Relaxed structures from a DFT study of interstitial F at the coincidence interface of B20 CoSi(001) with N-terminated TiN(111)

They can include metastable forms and reference structures, such as a clean host or a free molecule. Learned potentials proposed many of the starting structures, and made any amorphous part.

A periodic cell (Co72FN60Si72Ti45), relaxed in r2SCAN with the first 54 atoms held:
250
Lattice="8.7644 0 0 -4.3822 13.1466 0 0.7467 -0.1852 22.2947" pbc="T T T"
Ti 0.09 1.75 17.892
Ti 5.977 6.956 17.897
Ti 0.124 12.297 17.925
Ti 6.015 1.684 18.019
Ti 1.597 4.384 18.033
Ti 4.493 4.379 17.973
Ti 3.064 6.923 18.027
Ti 3.074 1.722 18.06
Ti 7.395 4.309 18.058
Ti 0.034 7.047 18.051
Ti 1.582 9.596 18.06
Ti 4.477 9.56 18.067
Ti -1.312 9.662 18.142
Ti -2.784 12.291 18.069
Ti 3.059 12.15 18.187
N 5.948 5.239 18.941
N 3.077 0.031 19.008
N 5.958 -0.015 18.958
N 1.532 2.603 18.969
N 4.574 2.638 19.04
N 7.462 2.602 19.043
N 3.011 5.203 19.038
N 0.084 5.272 19.012
N 8.906 0.105 19.114
N 4.559 7.703 19.064
N -1.406 7.953 19.092
N 0.186 10.664 19.104
N 1.567 7.877 19.211
N 3.033 10.432 19.178
N -2.846 10.471 19.238
Co 2.188 0.262 20.638
Si 5.327 7.133 20.629
Co -2.133 9.058 20.647
Co 2.132 9.245 20.639
Co 6.234 0.248 20.744
Si 5.294 2.733 20.652
Si 1.304 2.799 20.677
Si 0.887 11.247 20.675
Si -0.209 4.94 20.756
Co 2.172 4.979 20.778
Co 6.237 5.01 20.767
Si 1.281 7.085 20.806
Si -3.098 11.272 20.809
Si 8.546 0.301 20.894
Co 7.627 2.656 21.034
Co 3.392 11.308 21.538
Si 4.17 0.264 21.617
Si -0.113 9.065 21.648
Si 4.188 4.735 21.657
Co -0.956 6.961 21.7
Si 4.215 9.076 21.666
Co 3.294 2.582 21.787
Co 3.347 6.999 21.851
Co -1.056 11.274 21.852
Co 0.274 1.773 0.299
Co 4.819 1.88 0.506
Si 5.752 4.084 0.535
Si 1.226 4.107 0.635
Co 0.409 6.207 0.628
Co 0.451 10.618 0.631
Co 4.81 10.553 0.623
Si 1.314 12.828 0.607
Si -3.144 12.878 0.631
Co 4.818 6.252 0.668
Si 5.69 8.438 0.665
Si 1.281 8.501 0.708
Si 7.013 1.88 1.278
Si 2.669 1.856 1.484
Co -0.853 3.966 1.531
Co 3.576 4.007 1.542
Si -1.697 6.211 1.451
Si 2.659 10.685 1.461
Co 3.532 12.796 1.518
Si 2.681 6.245 1.551
Co -0.828 8.392 1.566
Co 3.559 8.422 1.589
Si -1.692 10.627 1.568
Co -0.834 12.798 1.552
Co 1.321 0.568 2.788
Co 5.727 0.573 2.76
Si 0.452 2.671 2.812
Si 4.877 2.68 2.804
Co 1.335 4.912 2.799
Co 5.738 4.908 2.776
Co 1.346 9.347 2.827
Co 5.722 9.323 2.829
Si 0.483 7.07 2.86
Si 4.878 7.067 2.859
Si 0.484 11.487 2.861
Si 4.85 11.476 2.851
Si 7.85 0.522 3.638
Si -0.894 4.875 3.642
Si 3.482 0.51 3.672
Co 2.602 2.725 3.695
Co 6.991 2.721 3.687
Si 3.494 4.871 3.659
Co -1.757 7.124 3.705
Co 2.618 7.129 3.722
Si -0.889 9.28 3.69
Si 3.48 9.299 3.686
Co -1.768 11.524 3.738
Co 2.618 11.532 3.715
Co 0.418 1.824 4.983
Co 4.803 1.821 4.974
Si 5.676 4.044 5.002
Si 1.292 4.058 5.01
Co 0.443 6.215 4.981
Co 4.813 6.203 4.974
Si 1.307 8.48 5.033
Si 5.694 8.471 5.029
Co 0.424 10.626 4.997
Co 4.796 10.618 5.005
Si -3.099 12.837 5.041
Si 1.282 12.834 5.049
Si 7.033 1.862 5.841
Si -1.693 6.275 5.81
Si 2.676 6.27 5.84
Si 2.667 1.861 5.856
Co -0.854 4.011 5.851
Co 3.534 3.991 5.868
Co 3.535 8.437 5.887
Co -0.821 8.451 5.895
Si -1.69 10.671 5.886
Si 2.653 10.679 5.879
Co -0.839 12.781 5.931
Co 3.51 12.783 5.914
Co 5.761 4.918 7.112
Si 4.882 7.114 7.137
Co 5.772 9.348 7.144
Co 1.356 9.384 7.145
Co 1.355 0.544 7.161
Co 5.707 0.55 7.172
Si 0.47 2.702 7.186
Co 1.357 4.944 7.155
Si 0.541 7.163 7.2
Si 4.85 11.485 7.218
Si 4.84 2.659 7.26
Si 0.449 11.47 7.409
Si -0.885 4.913 7.95
Co -1.712 7.181 7.946
Si 3.563 4.865 7.953
Si 7.779 0.447 8.079
Si 3.494 0.499 8.105
Co 2.623 2.746 8.124
Co 6.97 2.764 8.073
Co 2.645 7.126 8.058
Si 3.423 9.237 8.067
Si -0.787 9.329 8.141
Co -1.761 11.475 8.156
Co 2.474 11.543 8.388
Co 0.361 1.775 9.193
Co 4.843 6.204 9.152
Co 0.464 6.272 9.25
Co 4.749 10.571 9.22
Si 1.556 4.316 9.319
Si 5.683 8.471 9.345
Si 5.706 4.089 9.449
Si -3.156 12.838 9.415
Co 4.807 1.812 9.472
Si 6.95 6.317 9.993
Co 0.382 10.542 10.017
Si 7.036 1.809 10.218
F 0.304 3.559 10.156
Co 3.663 8.191 10.229
Co -0.987 8.323 10.218
Si 1.226 12.823 10.177
Si 2.404 1.819 10.343
Si 2.827 6.121 10.278
Si 1.312 8.231 10.306
Co -1.085 12.823 10.271
Co 3.58 3.903 10.402
Si 2.78 10.361 10.359
Si -2.013 10.493 10.373
Co 3.622 12.83 10.396
Co 7.339 4.5 11.097
N 7.357 2.561 11.817
N 1.663 2.44 11.907
N 4.479 2.669 11.888
N 3.039 5.264 11.851
N 8.903 -0.057 12.023
N 1.535 7.848 12.049
N -1.357 7.868 12.042
N 4.47 7.911 12
N -2.742 10.492 11.996
N 0.167 10.529 11.996
N 1.586 13.019 11.955
N 3.044 -0.009 12.068
N 0.11 5.215 12.077
N 5.955 5.273 12.064
N 2.995 10.515 12.077
Ti 4.503 0.938 12.927
Ti 0.163 3.452 12.909
Ti 7.433 0.828 12.966
Ti 3.042 3.493 12.99
Ti 5.927 3.507 13.003
Ti 1.5 6.093 13.044
Ti 4.557 6.152 13
Ti 3.061 8.728 13.002
Ti 5.939 8.743 13.047
Ti 0.08 8.812 12.959
Ti -1.293 11.432 12.992
Ti 4.53 11.399 12.997
Ti 1.58 0.815 13.096
Ti -1.331 6.177 13.052
Ti 1.559 11.365 13.153
N 0.105 1.724 14.281
N 3.062 1.739 14.286
N 5.956 1.733 14.26
N 1.573 4.329 14.268
N 7.432 4.329 14.288
N 4.482 4.375 14.275
N 0.118 6.996 14.346
N 3.025 6.987 14.305
N 5.963 7.019 14.316
N -1.335 9.636 14.34
N 4.498 9.626 14.328
N -2.804 12.221 14.332
N 3.057 12.245 14.316
N 0.119 12.252 14.342
N 1.564 9.607 14.365
Ti 3.048 -0.009 15.51
Ti 5.981 0.006 15.506
Ti 1.582 2.603 15.491
Ti 4.499 2.609 15.497
Ti 7.419 2.619 15.461
Ti 0.113 5.204 15.546
Ti 3.036 5.25 15.489
Ti 5.952 5.256 15.495
Ti -1.338 7.897 15.535
Ti 8.868 -0.063 15.563
Ti 1.578 7.892 15.56
Ti 4.471 7.872 15.551
Ti -2.798 10.495 15.566
Ti 0.105 10.491 15.563
Ti 3.059 10.486 15.581
N 1.592 0.852 16.735
N 4.506 0.896 16.715
N 7.425 0.853 16.703
N 0.106 3.494 16.691
N 3.033 3.484 16.708
N 5.972 3.483 16.684
N -1.324 6.124 16.712
N 1.557 6.125 16.742
N 4.481 6.099 16.713
N 3.031 8.725 16.804
N 0.106 8.779 16.794
N 5.969 8.774 16.764
N -1.359 11.384 16.768
N 1.611 11.376 16.753
N 4.5 11.359 16.819

A periodic cell (Co72FN60Si72Ti45), relaxed in r2SCAN with the first 54 atoms held:
250
Lattice="8.7644 0 0 -4.3822 13.1466 0 0.7467 -0.1852 22.2947" pbc="T T T"
Ti 0.09 1.75 17.892
Ti 5.977 6.956 17.897
Ti 0.124 12.297 17.925
Ti 6.015 1.684 18.019
Ti 1.597 4.384 18.033
Ti 4.493 4.379 17.973
Ti 3.064 6.923 18.027
Ti 3.074 1.722 18.06
Ti 7.395 4.309 18.058
Ti 0.034 7.047 18.051
Ti 1.582 9.596 18.06
Ti 4.477 9.56 18.067
Ti -1.312 9.662 18.142
Ti -2.784 12.291 18.069
Ti 3.059 12.15 18.187
N 5.948 5.239 18.941
N 3.077 0.031 19.008
N 5.958 -0.015 18.958
N 1.532 2.603 18.969
N 4.574 2.638 19.04
N 7.462 2.602 19.043
N 3.011 5.203 19.038
N 0.084 5.272 19.012
N 8.906 0.105 19.114
N 4.559 7.703 19.064
N -1.406 7.953 19.092
N 0.186 10.664 19.104
N 1.567 7.877 19.211
N 3.033 10.432 19.178
N -2.846 10.471 19.238
Co 2.188 0.262 20.638
Si 5.327 7.133 20.629
Co -2.133 9.058 20.647
Co 2.132 9.245 20.639
Co 6.234 0.248 20.744
Si 5.294 2.733 20.652
Si 1.304 2.799 20.677
Si 0.887 11.247 20.675
Si -0.209 4.94 20.756
Co 2.172 4.979 20.778
Co 6.237 5.01 20.767
Si 1.281 7.085 20.806
Si -3.098 11.272 20.809
Si 8.546 0.301 20.894
Co 7.627 2.656 21.034
Co 3.392 11.308 21.538
Si 4.17 0.264 21.617
Si -0.113 9.065 21.648
Si 4.188 4.735 21.657
Co -0.956 6.961 21.7
Si 4.215 9.076 21.666
Co 3.294 2.582 21.787
Co 3.347 6.999 21.851
Co -1.056 11.274 21.852
Co 0.281 1.774 0.296
Co 4.832 1.883 0.498
Si 5.766 4.09 0.533
Si 1.236 4.112 0.633
Co 0.419 6.21 0.628
Co 0.461 10.619 0.625
Co 4.818 10.552 0.618
Si 1.326 12.831 0.604
Si -3.134 12.881 0.627
Co 4.83 6.253 0.666
Si 5.698 8.44 0.664
Si 1.289 8.503 0.707
Si 7.025 1.889 1.271
Si 2.69 1.861 1.479
Co -0.838 3.974 1.533
Co 3.594 4.013 1.538
Si -1.683 6.217 1.453
Si 2.697 6.25 1.549
Si 2.672 10.688 1.456
Co -0.818 12.801 1.545
Co 3.545 12.8 1.513
Co -0.815 8.393 1.565
Co 3.573 8.423 1.587
Si -1.676 10.628 1.563
Co 1.343 0.573 2.776
Co 5.751 0.58 2.752
Si 0.476 2.68 2.8
Si 4.905 2.691 2.796
Co 1.358 4.918 2.794
Co 5.763 4.916 2.776
Co -3.02 9.324 2.824
Co 1.369 9.349 2.823
Si 4.872 11.48 2.838
Si 0.505 7.077 2.858
Si 4.903 7.072 2.859
Si 0.507 11.491 2.851
Si 7.874 0.531 3.627
Si 3.51 0.517 3.659
Co 2.629 2.734 3.678
Co 7.018 2.736 3.685
Si -0.868 4.883 3.65
Si 3.525 4.882 3.655
Co -1.73 7.128 3.711
Co 2.645 7.136 3.715
Si -0.863 9.283 3.687
Si 3.505 9.301 3.684
Co -1.743 11.529 3.72
Co 2.643 11.535 3.702
Co 0.452 1.837 4.959
Co 4.847 1.83 4.957
Si 1.322 4.072 4.997
Si 5.719 4.063 5.008
Co 0.47 6.224 4.977
Co 4.854 6.214 4.976
Si 1.344 8.484 5.032
Si 5.726 8.474 5.024
Co 0.461 10.633 4.984
Co 4.825 10.626 4.988
Si -3.068 12.847 5.019
Si 1.319 12.841 5.034
Si 2.708 1.871 5.821
Si 7.082 1.885 5.839
Si -1.652 6.287 5.842
Si 2.719 6.284 5.83
Co -0.815 4.032 5.883
Co 3.576 4.004 5.85
Co 3.581 8.434 5.893
Co -0.779 8.462 5.893
Si -1.656 10.683 5.861
Si 2.692 10.691 5.871
Co -0.807 12.789 5.906
Co 3.546 12.798 5.894
Co 1.394 0.566 7.134
Co 5.774 0.553 7.149
Si 0.539 2.728 7.146
Co 1.422 4.946 7.114
Co 5.796 4.911 7.134
Co 1.407 9.391 7.132
Co 5.805 9.373 7.118
Si 4.897 2.647 7.199
Si 4.95 7.113 7.164
Si 0.571 7.151 7.203
Si 4.881 11.507 7.195
Si 0.498 11.481 7.391
Si 3.515 4.862 7.96
Co -1.651 7.189 7.964
Si 3.535 0.486 8.075
Si 7.845 0.471 8.068
Co 2.702 2.729 8.062
Co 7.051 2.795 8.106
Si -0.846 4.94 8.053
Co 2.687 7.154 8.055
Si 3.482 9.259 8.056
Si -0.75 9.362 8.095
Co -1.728 11.503 8.11
Co 2.533 11.554 8.347
Co 0.434 1.873 9.158
Co 4.802 6.145 9.155
Co 0.639 6.184 9.232
Co 4.795 10.614 9.203
Si 5.555 3.941 9.279
Si 5.763 8.538 9.295
Co 4.844 1.764 9.385
Si 1.428 4.063 9.354
Si -3.099 12.894 9.367
Co 0.494 10.602 10.003
Si 7.134 1.851 10.205
Si 2.805 6.065 10.24
Co 3.725 8.189 10.205
Co -0.873 8.536 10.154
Si 1.278 12.86 10.194
F 6.372 6.075 10.332
Si 1.41 8.236 10.27
Si 2.838 10.398 10.346
Co -1.064 12.839 10.271
Co 3.686 12.863 10.34
Si 2.38 1.873 10.361
Co 3.617 3.844 10.435
Co -0.538 3.993 10.372
Si -1.982 10.579 10.368
Si -0.837 6.426 10.798
N 7.38 2.652 11.783
N 2.99 5.249 11.838
N 1.62 2.469 11.925
N 4.447 2.669 11.943
N -0.102 5.242 11.906
N 8.903 -0.059 12.008
N -1.31 7.74 11.971
N 1.525 7.844 12.03
N 4.474 7.893 11.977
N -2.733 10.484 11.987
N 0.167 10.52 11.979
N 1.571 13.04 11.975
N 3.033 0.008 12.064
N 3.008 10.519 12.072
N 5.901 5.227 12.298
Ti 4.494 0.946 12.936
Ti 0.124 3.462 12.915
Ti 7.445 0.825 12.952
Ti 3.003 3.501 13.001
Ti 5.901 3.527 12.997
Ti 4.481 6.162 13.014
Ti 3.051 8.741 12.984
Ti 5.937 8.721 13.008
Ti 0.082 8.813 12.961
Ti -1.291 11.443 12.985
Ti 4.54 11.402 12.988
Ti 1.565 0.828 13.096
Ti 1.509 6.12 13.084
Ti 1.559 11.373 13.135
Ti -1.431 6.077 13.279
N 0.092 1.726 14.268
N 3.045 1.737 14.296
N 5.952 1.726 14.264
N 1.533 4.344 14.254
N 7.423 4.312 14.321
N 4.438 4.355 14.323
N 2.991 6.995 14.305
N 5.916 7.034 14.348
N -1.339 9.617 14.314
N 1.566 9.601 14.345
N 4.502 9.619 14.307
N -2.806 12.22 14.325
N 0.116 12.248 14.338
N 3.055 12.248 14.307
N 0.111 6.992 14.356
Ti 3.041 -0.021 15.514
Ti 5.977 -0.009 15.506
Ti 1.563 2.617 15.48
Ti 4.486 2.587 15.508
Ti 7.408 2.625 15.45
Ti 2.999 5.238 15.49
Ti 5.922 5.241 15.545
Ti -1.331 7.906 15.542
Ti 1.55 7.886 15.549
Ti 4.463 7.862 15.526
Ti 8.861 -0.065 15.559
Ti 0.112 5.208 15.57
Ti -2.792 10.488 15.553
Ti 0.101 10.485 15.553
Ti 3.058 10.491 15.567
N 1.588 0.853 16.731
N 4.501 0.89 16.717
N 7.423 0.851 16.7
N 0.099 3.49 16.698
N 3.022 3.481 16.714
N 5.959 3.473 16.696
N -1.335 6.123 16.724
N 4.459 6.103 16.724
N 1.613 11.369 16.749
N 1.55 6.126 16.752
N 3.026 8.728 16.797
N 0.102 8.784 16.8
N 5.956 8.771 16.759
N -1.361 11.381 16.766
N 4.499 11.36 16.811

A periodic cell (Co72FN60Si72Ti45), relaxed in r2SCAN with the first 54 atoms held:
250
Lattice="8.7644 0 0 -4.3822 13.1466 0 0.7467 -0.1852 22.2947" pbc="T T T"
Ti 0.09 1.75 17.892
Ti 5.977 6.956 17.897
Ti 0.124 12.297 17.925
Ti 6.015 1.684 18.019
Ti 1.597 4.384 18.033
Ti 4.493 4.379 17.973
Ti 3.064 6.923 18.027
Ti 3.074 1.722 18.06
Ti 7.395 4.309 18.058
Ti 0.034 7.047 18.051
Ti 1.582 9.596 18.06
Ti 4.477 9.56 18.067
Ti -1.312 9.662 18.142
Ti -2.784 12.291 18.069
Ti 3.059 12.15 18.187
N 5.948 5.239 18.941
N 3.077 0.031 19.008
N 5.958 -0.015 18.958
N 1.532 2.603 18.969
N 4.574 2.638 19.04
N 7.462 2.602 19.043
N 3.011 5.203 19.038
N 0.084 5.272 19.012
N 8.906 0.105 19.114
N 4.559 7.703 19.064
N -1.406 7.953 19.092
N 0.186 10.664 19.104
N 1.567 7.877 19.211
N 3.033 10.432 19.178
N -2.846 10.471 19.238
Co 2.188 0.262 20.638
Si 5.327 7.133 20.629
Co -2.133 9.058 20.647
Co 2.132 9.245 20.639
Co 6.234 0.248 20.744
Si 5.294 2.733 20.652
Si 1.304 2.799 20.677
Si 0.887 11.247 20.675
Si -0.209 4.94 20.756
Co 2.172 4.979 20.778
Co 6.237 5.01 20.767
Si 1.281 7.085 20.806
Si -3.098 11.272 20.809
Si 8.546 0.301 20.894
Co 7.627 2.656 21.034
Co 3.392 11.308 21.538
Si 4.17 0.264 21.617
Si -0.113 9.065 21.648
Si 4.188 4.735 21.657
Co -0.956 6.961 21.7
Si 4.215 9.076 21.666
Co 3.294 2.582 21.787
Co 3.347 6.999 21.851
Co -1.056 11.274 21.852
Co 0.27 1.771 0.298
Co 4.814 1.877 0.503
Si 5.746 4.083 0.53
Si 1.222 4.107 0.629
Co 0.403 6.207 0.624
Co 0.446 10.613 0.632
Co 4.806 10.55 0.622
Si 1.306 12.821 0.604
Si -3.151 12.872 0.625
Co 4.812 6.253 0.667
Si 5.685 8.436 0.666
Si 1.276 8.496 0.711
Si 7.005 1.875 1.273
Si -1.704 6.21 1.45
Si 2.663 1.848 1.477
Co -0.862 3.965 1.521
Co 3.571 4.006 1.535
Si 2.673 6.245 1.55
Si 2.65 10.676 1.461
Co -0.84 12.786 1.547
Co 3.522 12.786 1.51
Co -0.835 8.388 1.566
Co 3.551 8.421 1.589
Si -1.7 10.616 1.567
Co 1.308 0.553 2.773
Co 5.713 0.562 2.754
Si 0.44 2.663 2.787
Si 4.867 2.674 2.793
Co 1.321 4.911 2.787
Co 5.728 4.908 2.766
Co 1.332 9.337 2.833
Co 5.71 9.315 2.834
Si 4.835 11.461 2.847
Si 0.47 7.066 2.862
Si 4.867 7.065 2.859
Si 0.469 11.474 2.865
Si 7.829 0.506 3.624
Si -0.905 4.871 3.636
Si 3.48 4.872 3.645
Si 3.467 0.494 3.659
Co 2.584 2.718 3.671
Co 6.978 2.717 3.678
Co -1.769 7.118 3.709
Co 2.601 7.128 3.721
Si -0.902 9.26 3.701
Si 3.462 9.284 3.693
Co -1.781 11.499 3.738
Co 2.604 11.515 3.714
Co 0.396 1.807 4.939
Co 4.794 1.813 4.953
Si 5.664 4.05 4.98
Si 1.272 4.06 4.986
Co 0.417 6.213 4.984
Co 4.794 6.204 4.967
Si 5.673 8.45 5.038
Co 0.406 10.606 5.005
Co 4.774 10.598 5.007
Si -3.128 12.812 5.012
Si 1.268 12.817 5.047
Si 1.282 8.459 5.058
Si 2.642 1.847 5.803
Si 7.027 1.858 5.84
Co -0.87 4.024 5.846
Co 3.512 4.005 5.831
Si -1.707 6.269 5.83
Si 2.657 6.269 5.837
Co -0.846 8.412 5.928
Co 3.512 8.419 5.905
Si -1.713 10.629 5.89
Si 2.626 10.658 5.881
Co -0.869 12.747 5.901
Co 3.491 12.761 5.91
Co 1.318 0.517 7.113
Si 0.454 2.698 7.095
Si 4.85 2.684 7.148
Co 1.341 4.943 7.119
Co 5.742 4.916 7.091
Co 5.692 0.539 7.158
Si 4.86 7.082 7.153
Co 5.751 9.304 7.161
Co 1.331 9.368 7.178
Si 4.829 11.459 7.217
Si 0.486 7.119 7.263
Si 0.428 11.446 7.406
Si 3.433 0.424 8.037
Co 2.559 2.771 7.971
Si 3.458 4.833 7.969
Si -0.888 4.901 8.032
Co -1.762 7.07 8.037
Si 7.757 0.454 8.098
Co 7.029 2.795 8.062
Co 2.596 7.111 8.082
Si 3.4 9.209 8.079
Si -0.832 9.228 8.181
Co -1.777 11.4 8.156
Co 2.422 11.555 8.482
Co 0.465 1.84 9.114
Co 4.472 1.933 9.183
Co 4.772 6.128 9.152
Co 4.737 10.531 9.215
Si 5.632 4.065 9.292
Co 0.499 6.176 9.316
Si -3.132 12.844 9.349
Si 1.332 4.074 9.363
Si 5.636 8.385 9.358
Co 0.305 10.362 10.055
Si 2.73 6.029 10.232
Co 3.627 8.135 10.244
F 5.874 1.482 10.341
Si 2.361 1.897 10.331
Si 7.491 1.916 10.338
Co -1.097 8.099 10.264
Si 1.244 8.161 10.298
Si 1.201 12.439 10.302
Co -1.081 12.805 10.256
Co -0.692 4.135 10.377
Si 6.724 6.008 10.393
Si 2.803 10.288 10.383
Si -2.04 10.404 10.368
Co 3.71 12.841 10.387
Co 3.622 3.883 10.455
N 3.026 5.266 11.845
N 1.653 2.477 11.925
N 7.443 2.661 11.901
N 8.929 -0.063 12.034
N 3.067 0.007 12.037
N 4.472 2.739 11.963
N 0.074 5.176 11.958
N 6.023 5.417 11.973
N 1.541 7.841 12.038
N 4.471 7.917 11.994
N -2.734 10.486 11.992
N 0.169 10.497 12.021
N 1.614 12.942 11.965
N -1.347 7.873 12.093
N 2.998 10.496 12.091
Ti 4.516 0.958 12.943
Ti 0.18 3.496 12.919
Ti 7.452 0.802 13.013
Ti 3.044 3.517 13.019
Ti 5.94 3.553 12.975
Ti 1.528 6.092 13.022
Ti 4.525 6.204 12.994
Ti 3.06 8.723 13.02
Ti 0.093 8.805 12.987
Ti -1.286 11.442 12.989
Ti 4.539 11.397 12.994
Ti 1.593 0.834 13.084
Ti -1.305 6.16 13.127
Ti 5.96 8.743 13.055
Ti 1.566 11.352 13.178
N 5.971 1.752 14.237
N 0.119 1.716 14.293
N 3.076 1.746 14.288
N 1.574 4.347 14.276
N 4.504 4.407 14.257
N 7.438 4.354 14.277
N 0.137 6.993 14.346
N 3.021 6.996 14.301
N 5.956 7.023 14.321
N 4.502 9.629 14.337
N -2.793 12.226 14.329
N 3.066 12.243 14.325
N 0.123 12.256 14.343
N -1.332 9.638 14.35
N 1.573 9.6 14.381
Ti 7.424 2.638 15.444
Ti 3.056 -0.009 15.511
Ti 5.987 0.022 15.501
Ti 1.589 2.605 15.492
Ti 4.523 2.618 15.486
Ti 3.043 5.252 15.486
Ti 5.957 5.269 15.494
Ti -1.329 7.898 15.541
Ti 1.576 7.879 15.549
Ti 4.48 7.869 15.543
Ti 8.877 -0.061 15.565
Ti 0.123 5.212 15.551
Ti -2.794 10.492 15.569
Ti 0.106 10.487 15.574
Ti 3.063 10.495 15.592
N 1.597 0.857 16.735
N 4.509 0.902 16.715
N 7.429 0.861 16.7
N 0.113 3.497 16.693
N 3.038 3.489 16.709
N 5.977 3.491 16.684
N -1.32 6.125 16.716
N 1.565 6.125 16.748
N 4.483 6.101 16.715
N 3.034 8.726 16.804
N 0.11 8.779 16.8
N 5.968 8.773 16.766
N -1.356 11.386 16.768
N 1.612 11.382 16.754
N 4.504 11.361 16.822
